Relaxed structures from a DFT study of interstitial H in amorphous In-Ga-Zn oxide (In:Ga:Zn = 1:3:2)

They can include metastable forms and reference structures, such as a clean host or a free molecule. Learned potentials proposed many of the starting structures, and made any amorphous part.

A periodic cell (Ga36HIn12O96Zn24, charge -1), relaxed in HSE06:
169
Lattice="12.777 0 0 0 12.777 0 0 0 12.777" pbc="T T T"
O 7.375 0.847 0.023
O 10.206 9.092 0.129
O 0.53 9.508 0.235
O 10.335 1.196 0.334
O 2.76 7.214 0.268
O 8.754 11.328 0.293
O 0.738 12.649 0.314
Ga 6.792 2.58 0.369
O 5.16 8.372 0.723
Ga 2.38 5.188 0.804
O 3.648 0.893 1.043
O 1.478 3.188 1.138
O 3.175 10.135 1.108
Zn 1.368 11.004 1.124
Ga 7.408 12.249 1.239
O 9.797 6.296 1.269
O 5.803 11.386 1.26
Zn 8.259 5.093 1.385
In 11.762 5.726 1.424
Zn 1.709 1.047 1.516
Ga 6.796 7.87 1.568
Ga 3.494 8.413 1.577
O 6.623 6.035 1.671
Zn 4.23 2.746 1.812
O 3.8 4.703 1.829
Zn 11.32 0.536 1.946
O 1.014 5.85 1.904
In 9.684 10.047 1.965
O 6.201 2.589 2.115
O 11.353 11.379 2.168
In 4.079 11.886 2.326
O 8.022 8.933 2.554
Ga 0.45 3.323 2.677
O 11.511 3.983 2.665
O 0.239 1.475 2.799
O 8.611 3.863 2.822
O 1.985 12.075 2.811
O 8.142 11.875 2.872
In 5.01 5.886 3.086
O 3.294 7.476 3.101
O 11.13 8.912 3.184
O 10.142 1.26 3.302
Ga 10.106 3.034 3.434
O 5.996 7.797 3.541
Ga 7.055 3.245 3.596
O 3.433 2.353 3.653
Ga 11.852 10.538 3.731
O 3.841 10.343 3.774
O 5.351 12.757 3.755
In 1.537 6.375 3.945
O 1.169 4.133 4.146
O 12.164 6.416 4.099
Ga 6.813 11.768 4.118
O 6.012 4.557 4.334
Zn 1.088 0.825 4.381
Ga 7.51 8.617 4.391
Zn 4.477 8.697 4.36
O 0.671 10.252 4.529
Ga 2.339 11.052 4.495
Zn 9.543 0.119 4.688
Ga 2.929 3.766 4.657
Ga 10.854 7.824 4.665
Zn 4.27 1.092 4.896
O 3.485 5.505 4.852
O 10.624 11.256 4.92
O 7.769 2.34 5.018
O 9.195 8.774 5.115
O 6.63 10.177 5.089
O 10.383 3.549 5.222
Ga 11.518 5.063 5.237
O 2.568 0.016 5.369
O 10.116 6.273 5.424
O 7.714 12.49 5.598
O 1.593 7.325 5.799
O 0.017 1.444 5.87
O 7.218 7.293 6.004
Zn 6.319 5.153 6.089
Zn 0.77 9.053 6.149
H 10.346 0.659 6.152
Ga 8.843 3.265 6.234
O 4.485 8.177 6.21
Ga 10.066 10.097 6.234
O 5.328 1.957 6.279
O 11.47 8.772 6.261
O 2.588 10.442 6.328
O 2.574 3.26 6.396
Ga 6.97 1.177 6.571
O 12.563 4.479 6.645
Ga 0.778 2.89 6.659
Ga 8.829 6.555 6.661
O 8.106 4.838 6.793
In 3.219 6.502 6.844
Ga 6.983 11.008 6.837
Ga 11.682 0.33 7.042
Ga 6.034 7.95 7.23
Ga 2.31 12.175 7.203
O 8.61 10.374 7.382
O 8.323 2.036 7.513
Zn 4.04 2.606 7.499
O 5.19 5.788 7.547
Ga 3.785 9.592 7.451
O 0.526 12.166 7.617
O 5.75 9.809 7.761
O 10.976 11.332 7.782
O 6.365 12.511 7.784
O 3.231 0.807 8.057
O 9.567 7.282 8.118
O 0.622 9.203 8.124
Zn 11.318 8.101 8.234
Zn 0.302 5.147 8.349
O 3.135 8.157 8.378
O 10.996 1.357 8.46
O 0.808 2.502 8.461
O 2.11 5.827 8.598
O 3.41 11.073 8.638
Ga 12.571 10.762 8.7
Zn 4.746 12.549 8.826
O 6.518 7.64 8.992
Ga 1.427 7.698 9.023
Zn 9.138 1.552 9.182
O 12.466 6.839 9.198
Ga 5.861 5.926 9.322
In 9.485 10.834 9.253
Zn 2.316 1.837 9.408
Ga 11.965 2.483 9.445
O 4.005 3.303 9.36
Zn 8.492 7.333 9.711
O 11.232 9.605 9.707
Zn 6.222 9.525 9.776
O 12.418 4.196 9.947
O 7.492 5.342 9.876
Zn 3.043 4.963 10.128
O 8.313 9.358 10.108
O 7.023 2.41 10.218
O 0.707 11.329 10.294
O 8.842 12.658 10.332
O 9.76 3.063 10.378
In 2.6 10.265 10.384
O 4.948 0.729 10.589
Ga 5.232 2.614 10.553
Ga 8.104 3.851 10.664
O 4.64 5.912 10.651
O 1.587 8.448 10.715
O 4.45 9.151 10.835
In 11.572 5.785 10.914
Zn 6.883 0.152 10.954
O 12.39 1.646 11.045
O 9.734 6.636 11.083
O 6.472 10.996 11.172
O 2.299 1.766 11.286
Ga 0.033 12.672 11.437
O 11.18 11.748 11.515
Zn 4.409 7.428 11.742
In 11.733 9.742 11.716
O 3.341 11.641 11.741
O 1.991 4.861 11.786
In 0.732 3.205 11.938
Zn 8.01 9.871 11.94
Ga 3.584 0.657 11.966
Ga 9.675 12.65 12.069
Zn 10.242 2.932 12.326
O 5.159 2.894 12.353
O 12.354 6.967 12.443
Ga 1.15 7.872 12.416
In 4.909 10.392 12.463
O 8.174 3.74 12.597
O 11.662 4.26 12.563
Ga 9.419 7.448 12.682
O 7.688 8.09 12.686

A periodic cell (Ga36In12O96Zn24), relaxed in r2SCAN:
168
Lattice="12.777 0 0 0 12.777 0 0 0 12.777" pbc="T T T"
O 10.227 9.047 0.036
O 10.342 1.175 0.319
Ga 6.82 2.543 0.324
O 2.787 7.182 0.285
O 0.527 9.459 0.297
O 8.755 11.276 0.348
O 0.591 12.634 0.385
O 5.166 8.357 0.738
Ga 2.381 5.155 0.802
O 3.609 0.893 1.038
O 1.462 3.178 1.106
O 3.156 10.123 1.123
Zn 1.329 10.983 1.159
Zn 8.259 5.082 1.339
O 9.785 6.301 1.264
O 5.787 11.405 1.309
Ga 7.407 12.232 1.252
In 11.758 5.718 1.371
Zn 1.682 1.06 1.488
Ga 6.806 7.843 1.583
Ga 3.498 8.4 1.604
O 6.624 5.999 1.671
Zn 4.235 2.735 1.815
O 3.803 4.677 1.837
Zn 11.403 0.542 1.878
O 1.009 5.838 1.902
In 9.799 9.927 1.915
O 6.203 2.471 2.061
O 11.317 11.407 2.232
In 4.031 11.909 2.337
O 8.065 8.931 2.528
O 11.509 4.005 2.641
Ga 0.452 3.342 2.659
O 8.605 3.796 2.725
O 0.25 1.491 2.807
O 1.928 12.055 2.844
O 8.055 11.959 2.943
In 5.021 5.869 3.124
O 3.31 7.462 3.138
O 10.224 1.251 3.28
O 11.248 8.98 3.252
Ga 10.116 3.023 3.372
Ga 7.054 3.185 3.516
O 6.023 7.814 3.519
O 3.401 2.35 3.64
O 5.246 0.016 3.843
O 3.838 10.325 3.769
Ga 11.841 10.66 3.833
In 1.536 6.389 3.959
Ga 6.679 11.757 4.147
O 1.117 4.145 4.159
O 12.169 6.469 4.153
Zn 9.33 -0.001 4.341
O 5.987 4.445 4.289
Zn 1.033 0.741 4.369
Zn 4.515 8.7 4.385
Ga 7.562 8.657 4.377
Ga 2.36 11.049 4.537
Ga 2.866 3.744 4.66
Ga 10.853 7.882 4.713
O 0.641 10.364 4.69
O 7.775 2.271 4.943
O 3.482 5.458 4.877
Zn 4.212 1.182 4.969
O 9.272 9.015 5.013
O 6.588 10.166 5.112
O 10.7 11.531 5.079
O 10.367 3.555 5.165
Ga 11.486 5.085 5.213
O 2.543 0.038 5.405
O 10.061 6.306 5.392
O 7.694 12.484 5.583
O 1.631 7.33 5.835
O 12.64 1.307 5.867
O 7.336 7.442 5.943
Ga 8.846 3.226 6.163
Zn 6.057 4.495 6.183
O 4.548 8.135 6.236
Zn 0.781 9.032 6.181
O 5.359 2.227 6.288
O 11.457 8.816 6.336
Ga 10.098 10.213 6.26
O 2.702 10.439 6.346
O 2.471 3.139 6.372
Ga 6.934 1.207 6.517
Ga 0.663 2.806 6.64
O 12.485 4.417 6.638
Ga 8.73 6.417 6.629
O 7.966 4.737 6.695
Ga 7.001 11.058 6.847
In 3.274 6.454 6.866
Ga 11.917 0.246 7.236
Ga 6.166 8.076 7.15
Ga 2.417 12.133 7.239
O 8.338 1.992 7.441
O 8.639 10.446 7.419
Zn 3.966 2.666 7.549
Ga 3.825 9.542 7.503
O 5.062 5.391 7.571
O 6.295 12.577 7.712
O 5.801 9.849 7.792
O 11.053 11.379 7.808
O 0.677 12.123 7.818
O 3.282 0.811 8.065
O 9.512 7.111 8.098
O 0.76 9.207 8.14
Zn 11.21 8.002 8.198
O 10.897 1.343 8.319
Zn 0.298 5.124 8.296
O 0.67 2.32 8.421
O 3.198 8.09 8.425
O 2.093 5.786 8.603
O 3.455 11.043 8.691
Ga 12.606 10.662 8.752
O 6.459 7.554 8.885
Zn 4.762 12.534 8.872
Ga 1.448 7.651 9.021
Zn 9.034 1.484 9.144
O 12.45 6.822 9.136
Ga 5.814 5.836 9.239
In 9.496 10.803 9.317
Zn 2.217 1.766 9.385
Ga 11.791 2.476 9.433
O 3.913 3.248 9.421
O 11.22 9.521 9.641
Zn 8.439 7.235 9.689
O 7.48 5.315 9.821
Zn 6.217 9.448 9.804
O 12.448 4.15 9.904
O 7.036 2.396 10.149
Zn 3.031 4.946 10.144
O 8.285 9.271 10.095
O 9.8 3 10.295
O 8.794 12.634 10.323
In 2.607 10.208 10.418
O 0.636 11.189 10.431
Ga 5.24 2.602 10.529
O 4.964 0.707 10.609
Ga 8.134 3.834 10.599
O 4.652 5.872 10.641
O 1.546 8.405 10.73
In 11.587 5.763 10.862
O 4.469 9.104 10.855
Zn 6.857 0.09 10.959
O 12.311 1.601 11
O 9.707 6.542 11.048
O 6.489 10.948 11.203
O 2.216 1.663 11.271
O 11.09 11.692 11.461
Ga 12.728 12.646 11.464
In 11.815 9.698 11.657
O 1.966 4.853 11.78
Zn 4.453 7.371 11.761
O 3.335 11.618 11.762
In 0.705 3.175 11.882
Zn 8.026 9.823 11.948
Ga 3.575 0.64 11.956
Ga 9.616 12.63 12.089
O 5.176 2.864 12.332
Zn 10.226 2.908 12.312
O 12.344 6.955 12.407
O 8.209 3.706 12.534
O 11.639 4.236 12.518
Ga 1.167 7.829 12.453
In 4.915 10.364 12.5
Ga 9.41 7.4 12.626
O 7.68 8.044 12.677
O 7.443 0.805 12.762

A periodic cell (Ga36HIn12O96Zn24, charge +1), relaxed in r2SCAN:
169
Lattice="12.777 0 0 0 12.777 0 0 0 12.777" pbc="T T T"
O 7.443 0.825 0.015
O 10.231 9.051 0.169
Ga 6.807 2.556 0.34
O 2.763 7.16 0.324
O 0.555 9.475 0.301
O 10.338 1.199 0.409
O 8.756 11.296 0.41
O 0.566 12.62 0.377
Ga 2.365 5.144 0.784
O 5.154 8.344 0.768
O 3.578 0.905 1.026
O 1.44 3.21 1.023
Zn 1.409 11.015 1.11
O 3.18 10.123 1.173
Zn 1.623 1.173 1.29
Zn 8.231 5.07 1.328
In 11.72 5.739 1.335
O 9.746 6.3 1.295
Ga 7.407 12.269 1.294
O 5.805 11.407 1.355
Ga 3.487 8.388 1.625
O 6.611 6 1.711
Ga 6.793 7.854 1.652
Zn 4.219 2.731 1.755
O 3.749 4.65 1.885
O 0.968 5.727 1.936
Zn 11.422 0.644 1.98
In 9.79 9.985 2.013
O 6.169 2.459 2.076
O 11.181 11.556 2.443
In 4.057 11.934 2.369
Ga 0.468 3.47 2.606
O 11.491 4.053 2.632
O 8.05 8.973 2.587
O 8.578 3.729 2.687
O 0.309 1.593 2.768
O 1.977 12.077 2.859
O 8.081 12.077 2.998
In 5.006 5.869 3.145
O 3.292 7.464 3.165
O 11.279 9.11 3.336
Ga 10.111 3.11 3.407
Ga 7.032 3.163 3.528
O 10.467 1.356 3.6
O 6.023 7.823 3.561
O 3.284 2.262 3.679
O 3.86 10.363 3.816
O 5.278 0.076 3.858
Zn 1.583 0.954 4.035
In 1.523 6.408 3.986
Ga 11.847 10.791 3.963
O 1.109 4.149 4.187
O 12.169 6.549 4.19
Ga 6.699 11.81 4.194
O 5.939 4.401 4.298
Zn 9.305 0.127 4.419
Zn 4.51 8.718 4.403
Ga 7.564 8.733 4.425
Ga 2.871 3.761 4.649
Ga 2.363 11.067 4.565
O 0.649 10.393 4.734
Ga 10.859 7.992 4.759
O 3.487 5.464 4.886
Zn 4.278 1.194 5.046
H 11.906 1.594 5.018
O 7.795 2.279 4.963
O 9.287 9.228 5.01
O 10.336 3.668 5.2
Ga 11.455 5.196 5.247
O 6.565 10.225 5.153
O 2.593 0.059 5.43
O 10.03 6.422 5.39
O 10.833 11.765 5.398
O 7.719 12.516 5.646
O 12.564 1.393 5.723
O 1.635 7.35 5.859
O 7.384 7.559 5.985
Ga 8.818 3.28 6.194
Zn 6.021 4.496 6.194
Zn 0.802 9.064 6.221
O 5.365 2.267 6.333
O 4.555 8.152 6.258
O 2.474 3.138 6.357
O 11.437 8.871 6.397
Ga 10.073 10.262 6.39
O 2.678 10.445 6.372
Ga 6.935 1.234 6.577
Ga 0.663 2.885 6.594
O 12.473 4.472 6.635
O 7.93 4.801 6.673
Ga 8.724 6.465 6.663
In 3.277 6.48 6.884
Ga 6.972 11.08 6.9
Ga 11.722 0.053 7.011
Ga 6.162 8.114 7.183
Ga 2.35 12.149 7.244
O 8.305 2.069 7.495
Ga 3.812 9.566 7.528
O 8.581 10.455 7.512
Zn 3.939 2.68 7.579
O 5.037 5.383 7.592
O 0.553 12.09 7.634
O 6.256 12.609 7.733
O 5.771 9.872 7.844
O 10.968 11.304 7.961
O 3.231 0.819 8.074
O 9.526 7.103 8.146
O 10.887 1.303 8.153
O 0.732 9.209 8.179
O 0.667 2.311 8.338
Zn 0.289 5.132 8.317
Zn 11.214 8.027 8.257
O 3.191 8.11 8.445
O 2.084 5.798 8.602
O 3.409 11.068 8.708
Ga 12.583 10.673 8.785
O 6.468 7.548 8.899
Zn 4.715 12.552 8.887
Ga 1.443 7.655 9.038
Zn 9.087 1.417 9.12
Ga 5.815 5.832 9.248
O 12.447 6.816 9.166
Ga 11.795 2.401 9.322
Zn 2.18 1.782 9.39
In 9.463 10.761 9.432
O 3.863 3.248 9.452
Zn 8.426 7.22 9.724
O 11.216 9.484 9.739
O 7.477 5.278 9.812
Zn 6.208 9.453 9.85
O 12.383 4.109 9.867
Zn 3.03 4.984 10.143
O 6.971 2.351 10.194
O 8.246 9.245 10.186
O 9.765 2.939 10.281
In 2.602 10.203 10.429
O 0.662 11.259 10.377
O 8.811 12.641 10.375
O 4.91 0.708 10.633
Ga 5.184 2.607 10.572
Ga 8.103 3.777 10.578
O 4.66 5.878 10.658
O 1.566 8.401 10.744
In 11.549 5.765 10.849
O 12.263 1.583 10.938
O 4.476 9.111 10.891
Zn 6.855 0.144 10.973
O 9.691 6.582 11.097
O 6.476 10.993 11.24
O 2.15 1.641 11.279
Ga 12.719 12.646 11.444
O 11.091 11.679 11.522
In 11.778 9.67 11.736
In 0.645 3.218 11.795
O 1.933 4.886 11.751
Zn 4.48 7.371 11.794
O 3.286 11.593 11.817
Ga 3.53 0.615 11.946
Zn 7.974 9.856 12.027
Ga 9.633 12.643 12.153
Zn 10.203 2.893 12.291
O 5.15 2.896 12.373
O 12.335 6.969 12.405
O 8.193 3.703 12.524
O 11.6 4.249 12.489
Ga 1.167 7.832 12.451
In 4.911 10.372 12.538
Ga 9.38 7.433 12.678
O 7.656 8.075 12.746

A periodic cell (Ga36HIn12O96Zn24, charge +1), relaxed in HSE06:
169
Lattice="12.777 0 0 0 12.777 0 0 0 12.777" pbc="T T T"
O 7.428 0.819 0.029
O 10.256 9.043 0.187
Ga 6.8 2.55 0.345
O 2.759 7.163 0.308
O 0.55 9.47 0.275
O 10.333 1.19 0.404
O 8.759 11.291 0.409
O 0.591 12.605 0.365
Ga 2.353 5.146 0.789
O 5.162 8.342 0.76
O 3.576 0.895 1.026
O 1.417 3.211 1.03
Zn 1.425 11.001 1.091
O 3.187 10.105 1.171
Zn 1.621 1.166 1.285
Zn 8.235 5.078 1.336
In 11.734 5.711 1.307
O 9.771 6.286 1.277
O 5.796 11.403 1.34
Ga 7.403 12.251 1.289
Ga 3.496 8.37 1.609
Zn 4.22 2.731 1.749
O 6.614 6.012 1.717
Ga 6.797 7.859 1.656
O 3.747 4.655 1.872
O 0.965 5.76 1.927
Zn 11.389 0.643 2.001
In 9.797 9.965 2.017
O 6.17 2.489 2.081
In 4.059 11.911 2.367
O 11.143 11.552 2.474
Ga 0.453 3.442 2.614
O 11.49 4.043 2.617
O 8.057 8.978 2.592
O 8.58 3.746 2.702
O 0.306 1.574 2.772
O 1.996 12.069 2.853
O 8.062 12.089 2.994
In 5.003 5.869 3.127
O 3.304 7.442 3.144
O 11.273 9.108 3.347
Ga 10.108 3.129 3.422
Ga 7.03 3.189 3.533
O 10.455 1.376 3.614
O 6.028 7.829 3.558
O 3.277 2.271 3.682
O 5.262 0.055 3.849
O 3.848 10.349 3.815
Zn 1.611 0.946 4.015
In 1.522 6.402 3.979
Ga 11.835 10.783 3.978
O 1.108 4.158 4.165
O 12.181 6.549 4.229
Ga 6.698 11.823 4.197
O 5.944 4.435 4.295
Zn 9.311 0.109 4.404
Zn 4.502 8.703 4.396
Ga 7.562 8.74 4.426
Ga 2.361 11.065 4.563
Ga 2.854 3.762 4.654
O 0.647 10.398 4.725
Ga 10.864 7.988 4.767
O 3.475 5.457 4.892
Zn 4.279 1.189 5.031
H 11.886 1.589 5.04
O 7.78 2.313 4.971
O 9.286 9.216 5.016
O 10.331 3.686 5.21
O 6.581 10.239 5.153
Ga 11.458 5.203 5.272
O 2.589 0.048 5.427
O 10.036 6.426 5.402
O 10.826 11.756 5.406
O 7.71 12.536 5.639
O 12.533 1.395 5.752
O 1.66 7.363 5.831
O 7.382 7.567 5.988
Ga 8.81 3.296 6.198
Zn 6.036 4.551 6.186
Zn 0.806 9.063 6.214
O 5.357 2.248 6.328
O 2.455 3.115 6.346
O 4.558 8.159 6.259
O 11.432 8.876 6.393
Ga 10.069 10.256 6.387
O 2.673 10.447 6.373
Ga 6.936 1.245 6.58
Ga 0.652 2.87 6.609
O 12.48 4.464 6.642
O 7.941 4.82 6.684
Ga 8.729 6.485 6.665
In 3.275 6.494 6.878
Ga 6.974 11.09 6.895
Ga 11.716 0.049 7.029
Ga 6.16 8.123 7.182
Ga 2.34 12.145 7.237
O 8.313 2.072 7.489
Ga 3.811 9.569 7.521
O 8.586 10.479 7.507
Zn 3.929 2.66 7.565
O 5.04 5.414 7.586
O 0.548 12.085 7.634
O 6.26 12.611 7.729
O 5.771 9.878 7.836
O 10.971 11.299 7.967
O 3.221 0.804 8.072
O 9.528 7.13 8.14
O 10.895 1.295 8.181
O 0.701 9.194 8.174
Zn 0.294 5.128 8.328
Zn 11.228 8.036 8.267
O 0.672 2.316 8.353
O 3.176 8.116 8.423
O 2.087 5.807 8.596
O 3.406 11.058 8.707
Ga 12.585 10.672 8.789
O 6.474 7.557 8.893
Zn 4.712 12.548 8.877
Ga 1.443 7.658 9.036
Zn 9.088 1.432 9.129
Ga 5.822 5.846 9.243
O 12.451 6.811 9.174
Ga 11.81 2.394 9.334
Zn 2.19 1.773 9.397
O 3.869 3.233 9.444
In 9.461 10.763 9.42
Zn 8.437 7.224 9.723
O 7.472 5.283 9.823
Zn 6.208 9.457 9.844
O 11.216 9.503 9.755
O 12.368 4.108 9.867
Zn 3.038 4.976 10.137
O 6.961 2.359 10.194
O 8.253 9.262 10.184
O 9.745 2.945 10.293
In 2.607 10.209 10.427
O 0.674 11.271 10.364
O 8.821 12.627 10.382
O 4.909 0.695 10.634
Ga 5.178 2.59 10.572
Ga 8.086 3.78 10.59
O 4.661 5.883 10.642
O 1.588 8.406 10.733
In 11.549 5.761 10.845
O 12.281 1.587 10.948
O 4.474 9.117 10.889
Zn 6.857 0.132 10.993
O 9.711 6.598 11.096
O 2.156 1.635 11.286
O 6.469 10.981 11.25
Ga 12.735 12.647 11.443
O 11.111 11.686 11.535
In 11.766 9.689 11.742
In 0.649 3.217 11.802
O 1.946 4.86 11.756
Zn 4.466 7.373 11.779
O 3.291 11.582 11.818
Ga 3.53 0.604 11.951
Zn 7.969 9.854 12.027
Ga 9.642 12.629 12.154
Zn 10.195 2.887 12.286
O 5.15 2.879 12.369
O 12.355 6.94 12.391
Ga 1.165 7.831 12.431
O 8.177 3.701 12.531
O 11.605 4.238 12.475
In 4.906 10.363 12.535
Ga 9.399 7.434 12.681
O 7.682 8.08 12.764

A periodic cell (Ga36HIn12O96Zn24, charge +1), relaxed in r2SCAN:
169
Lattice="12.777 0 0 0 12.777 0 0 0 12.777" pbc="T T T"
O 10.256 9.093 0.012
Ga 6.806 2.571 0.326
O 2.754 7.168 0.295
O 0.55 9.518 0.297
O 8.773 11.303 0.316
O 10.22 1.26 0.357
O 0.527 12.72 0.516
O 5.157 8.314 0.717
Ga 2.418 5.177 0.781
O 3.644 0.875 1.007
O 1.493 3.125 1.085
H 9.727 1.307 1.211
O 3.179 10.101 1.17
Zn 1.371 11.009 1.184
Ga 7.391 12.217 1.218
Zn 8.281 5.105 1.332
O 9.781 6.353 1.261
O 5.801 11.358 1.303
In 11.753 5.778 1.429
Zn 1.768 1.105 1.58
Ga 6.811 7.845 1.572
Ga 3.502 8.37 1.607
O 6.642 6.001 1.665
Zn 4.252 2.749 1.801
O 3.821 4.687 1.834
Zn 11.75 0.448 1.926
O 1.022 5.687 1.942
In 9.808 9.906 1.91
O 6.211 2.481 2.063
O 11.336 11.373 2.223
In 4.064 11.887 2.344
O 8.063 8.944 2.515
Ga 0.52 3.445 2.644
O 11.541 4.022 2.642
O 8.64 3.763 2.665
O 1.968 12.074 2.845
O 0.326 1.573 2.905
O 8.066 11.963 2.904
O 10.196 1.237 2.981
In 5.045 5.863 3.13
O 3.308 7.452 3.149
O 11.264 8.95 3.23
Ga 10.161 3.01 3.329
Ga 7.09 3.194 3.501
O 6.025 7.819 3.503
O 3.401 2.355 3.642
O 5.283 0.036 3.815
O 3.871 10.351 3.815
Ga 11.866 10.62 3.82
In 1.557 6.382 3.981
O 12.179 6.458 4.104
Ga 6.706 11.764 4.134
O 1.128 4.155 4.218
Zn 9.386 12.773 4.205
O 6.035 4.452 4.29
Zn 4.52 8.698 4.38
Ga 7.573 8.656 4.361
Zn 1.115 0.837 4.454
Ga 2.372 11.065 4.544
Ga 2.883 3.743 4.691
Ga 10.867 7.869 4.705
O 0.664 10.354 4.674
O 7.83 2.258 4.905
O 3.515 5.454 4.89
Zn 4.259 1.192 4.957
O 9.291 9.005 4.987
O 10.7 11.537 5.013
O 10.401 3.509 5.121
O 6.609 10.17 5.093
Ga 11.513 5.062 5.175
O 2.586 0.042 5.425
O 10.095 6.287 5.389
O 7.721 12.489 5.56
O 12.652 1.342 5.909
O 1.628 7.326 5.853
O 7.353 7.435 5.921
Ga 8.874 3.227 6.137
Zn 6.079 4.489 6.186
O 4.562 8.128 6.234
Zn 0.804 9.049 6.193
Ga 10.112 10.229 6.215
O 5.387 2.235 6.288
O 11.472 8.834 6.314
O 2.482 3.141 6.404
O 2.681 10.434 6.358
Ga 6.965 1.206 6.497
Ga 8.756 6.423 6.617
Ga 0.669 2.842 6.689
O 12.464 4.431 6.65
O 7.997 4.738 6.674
Ga 7.015 11.07 6.819
In 3.282 6.453 6.872
Ga 6.196 8.096 7.126
Ga 11.94 0.274 7.265
Ga 2.439 12.134 7.255
O 8.356 2.005 7.425
O 8.652 10.436 7.372
Ga 3.843 9.543 7.484
Zn 3.993 2.673 7.564
O 5.031 5.317 7.584
O 6.333 12.586 7.714
O 5.818 9.859 7.77
O 11.067 11.403 7.769
O 0.704 12.165 7.859
O 3.311 0.815 8.066
O 9.517 7.156 8.082
Zn 11.215 8.055 8.192
O 0.745 9.24 8.158
Zn 0.251 5.173 8.3
O 10.917 1.357 8.352
O 3.193 8.11 8.42
O 0.661 2.361 8.477
O 2.065 5.807 8.594
O 3.492 11.05 8.684
Ga 12.613 10.711 8.774
O 6.458 7.545 8.855
Zn 4.795 12.549 8.865
Ga 1.442 7.671 9.012
Zn 9.056 1.463 9.108
O 12.437 6.875 9.147
Ga 5.803 5.837 9.219
In 9.475 10.8 9.258
Zn 2.217 1.739 9.383
Ga 11.772 2.522 9.463
O 3.813 3.192 9.477
Zn 8.432 7.239 9.667
O 11.219 9.61 9.673
O 7.467 5.307 9.791
Zn 6.211 9.458 9.784
O 12.399 4.211 9.914
Zn 3.005 4.963 10.111
O 8.259 9.29 10.066
O 6.968 2.361 10.156
O 9.747 3.001 10.267
O 8.806 12.63 10.305
In 2.623 10.185 10.378
O 0.668 11.238 10.462
O 4.891 0.706 10.645
Ga 5.181 2.6 10.571
Ga 8.072 3.811 10.561
O 4.639 5.859 10.62
O 1.564 8.405 10.727
O 4.495 9.085 10.838
In 11.592 5.844 10.884
Zn 6.841 0.133 10.957
O 9.697 6.582 11.041
O 12.165 1.705 11.111
O 1.962 1.328 11.249
O 6.472 10.989 11.194
Ga 0.165 0.031 11.476
O 11.215 11.872 11.543
In 11.837 9.872 11.686
O 1.993 4.802 11.774
Zn 4.469 7.351 11.751
O 3.294 11.529 11.806
Ga 3.505 0.544 11.949
In 0.647 3.223 11.912
Zn 8.01 9.854 11.916
Ga 9.63 12.607 12.034
Zn 10.197 3.05 12.228
O 5.163 2.928 12.356
Ga 1.159 7.885 12.449
O 8.197 3.717 12.505
O 11.616 4.3 12.546
O 12.376 6.958 12.469
In 4.918 10.325 12.498
Ga 9.421 7.451 12.612
O 7.688 8.089 12.672
O 7.444 0.829 12.768
